Relaxed crystal structures

Rb2OsO3 (P63/m), relaxed in r2SCAN:
{"group": "P6_3/m", "cell": {"a": 6.631, "c": 7.622}, "sites": [["Rb", "2b", 0, 0, 0], ["Rb", "2c", "1/3", "2/3", 0.25], ["Os", "2d", "2/3", "1/3", 0.25], ["O", "6h", 0.3664, 0.1161, 0.25]]}

RbFeO2 (Fd-3m), relaxed in r2SCAN:
{"group": "Fd-3m", "origin": 2, "cell": {"a": 8.425}, "sites": [["Fe", "8a", 0.125, 0.125, 0.125], ["Rb", "8b", 0.375, 0.375, 0.375], ["O", "16c", 0, 0, 0]]}

Rb2Fe4O7 (P-31m), relaxed in r2SCAN:
{"group": "P-31m", "cell": {"a": 5.23, "c": 6.956}, "sites": [["Rb", "2d", "1/3", "2/3", 0.5], ["Fe", "2c", "1/3", "2/3", 0], ["Fe", "2e", 0, 0, 0.2302], ["O", "6k", 0.3457, 0, 0.1594], ["O", "1b", 0, 0, 0.5]]}

RbOsOF4 (P4/m), relaxed in r2SCAN:
{"group": "P4/m", "cell": {"a": 5.711, "c": 3.715}, "sites": [["Os", "1a", 0, 0, 0], ["O", "1b", 0, 0, 0.5], ["Rb", "1d", 0.5, 0.5, 0.5], ["F", "4j", 0.274, 0.1949, 0]]}

RbFeO2 (P41212), relaxed in r2SCAN:
{"group": "P4_12_12", "cell": {"a": 5.794, "c": 8.165}, "sites": [["Fe", "4a", 0.2877, 0.2877, 0], ["Rb", "4a", 0.7261, 0.7261, 0], ["O", "8b", 0.2447, 0.0881, 0.1744]]}

RbFeO2 (P63/mmc), relaxed in r2SCAN:
{"group": "P6_3/mmc", "cell": {"a": 5.908, "c": 10.209}, "sites": [["Fe", "4f", "1/3", "2/3", 0.0703], ["O", "2c", "1/3", "2/3", 0.25], ["O", "6g", 0.5, 0, 0], ["Rb", "2d", "1/3", "2/3", 0.75], ["Rb", "2a", 0, 0, 0]]}

RbFeO2 (Ama2), relaxed in r2SCAN:
{"group": "Ama2", "cell": {"a": 10.105, "b": 10.218, "c": 5.883}, "sites": [["Fe", "8c", 0.0706, 0.3329, 0.0146], ["O", "4b", 0.25, 0.335, 0.0703], ["O", "4a", 0, 0, 0.4973], ["O", "8c", 0.9798, 0.2501, 0.2488], ["Rb", "4a", 0, 0, 0.0025], ["Rb", "4b", 0.25, 0.6615, -0.0127]]}
